Relaxed structures from a DFT study of gaseous MgCl(NHtBu); name: (tert-butylamido)chloromagnesium

They can include metastable forms and fragments. An ion may have rearranged or come apart. Learned potentials proposed many of the starting structures.

The neutral form of MgCl(NHtBu) (4 C, 1 Cl, 10 H, 1 Mg and 1 N atoms, singlet), relaxed in ωB97X-D3(BJ):
17
pbc="F F F"
Mg 1.148 1.702 -1.552
Cl 2.602 3.307 -1.865
C -1.613 -0.002 0.584
C -0.212 -0.215 -0.011
C 0.817 0.558 0.831
C 0.138 -1.711 0.012
N -0.125 0.327 -1.368
H -1.865 1.071 0.597
H -2.367 -0.516 -0.035
H -1.691 -0.396 1.611
H 0.58 1.641 0.851
H 0.845 0.233 1.881
H 1.844 0.408 0.438
H 0.087 -2.132 1.031
H -0.567 -2.273 -0.622
H 1.151 -1.875 -0.388
H -0.772 -0.129 -1.994

The cation of MgCl(NHtBu) (4 C, 1 Cl, 10 H, 1 Mg and 1 N atoms, charge +1, doublet), relaxed in ωB97X-D3(BJ):
17
pbc="F F F"
Mg 1.228 1.755 -1.456
Cl 2.613 3.354 -1.746
C -1.636 0.001 0.549
C -0.208 -0.226 0.007
C 0.831 0.588 0.792
C 0.136 -1.731 -0.002
N -0.16 0.262 -1.358
H -1.911 1.067 0.532
H -2.375 -0.568 -0.034
H -1.676 -0.351 1.591
H 0.58 1.67 0.813
H 0.879 0.294 1.85
H 1.86 0.427 0.407
H 0.113 -2.102 1.034
H -0.601 -2.301 -0.587
H 1.14 -1.914 -0.414
H -0.812 -0.223 -1.977

The anion of MgCl(NHtBu) (4 C, 1 Cl, 10 H, 1 Mg and 1 N atoms, charge -1, doublet), relaxed in ωB97X-D3(BJ):
17
pbc="F F F"
Mg -1.775 -1.619 1.846
Cl -2.93 0.06 2.946
C -0.629 1.155 0.251
C 0.163 -0.092 -0.164
C 0.114 -0.224 -1.701
C 1.636 0.091 0.263
N -0.426 -1.256 0.476
H -1.684 1.058 -0.051
H -0.617 1.277 1.345
H -0.212 2.067 -0.212
H 0.671 -1.121 -2.025
H 0.553 0.654 -2.211
H -0.931 -0.339 -2.031
H 2.225 -0.802 -0.01
H 2.106 0.972 -0.213
H 1.693 0.208 1.357
H 0.043 -2.09 0.135

The neutral form of Mg(NHtBu) (4 C, 10 H, 1 Mg and 1 N atoms, doublet), relaxed in ωB97X-D3(BJ):
16
pbc="F F F"
Mg -0.943 -2.845 -0.759
C 0.972 0.745 -0.92
C 0.062 -0.085 0.002
C -1.403 0.196 -0.354
C 0.312 0.325 1.464
N 0.305 -1.515 -0.183
H 0.806 1.829 -0.798
H 2.032 0.538 -0.696
H 0.792 0.477 -1.973
H -2.079 -0.38 0.304
H -1.606 -0.08 -1.405
H -1.66 1.26 -0.238
H -0.347 -0.246 2.137
H 0.135 1.402 1.627
H 1.354 0.106 1.748
H 1.269 -1.728 0.045

The cation of Mg(NHtBu) (4 C, 10 H, 1 Mg and 1 N atoms, charge +1, singlet), relaxed in ωB97X-D3(BJ):
16
pbc="F F F"
Mg -1.19 -2.219 -0.725
C 0.978 0.745 -0.926
C 0.119 -0.111 0.014
C -1.369 0.065 -0.372
C 0.306 0.325 1.473
N 0.413 -1.546 -0.155
H 0.755 1.818 -0.818
H 2.042 0.597 -0.691
H 0.824 0.453 -1.977
H -2.044 -0.506 0.318
H -1.549 -0.195 -1.448
H -1.739 1.097 -0.294
H -0.332 -0.27 2.147
H 0.074 1.392 1.613
H 1.351 0.164 1.775
H 1.36 -1.808 0.065

The anion of Mg(NHtBu) (4 C, 10 H, 1 Mg and 1 N atoms, charge -1, singlet), relaxed in ωB97X-D3(BJ):
16
pbc="F F F"
Mg -0.827 -3.076 -0.77
C 0.968 0.755 -0.919
C 0.051 -0.084 0
C -1.411 0.229 -0.351
C 0.309 0.341 1.463
N 0.267 -1.505 -0.187
H 0.806 1.843 -0.799
H 2.028 0.54 -0.694
H 0.788 0.481 -1.971
H -2.089 -0.352 0.297
H -1.62 -0.058 -1.395
H -1.641 1.302 -0.228
H -0.349 -0.232 2.136
H 0.134 1.422 1.627
H 1.353 0.117 1.744
H 1.235 -1.723 0.044
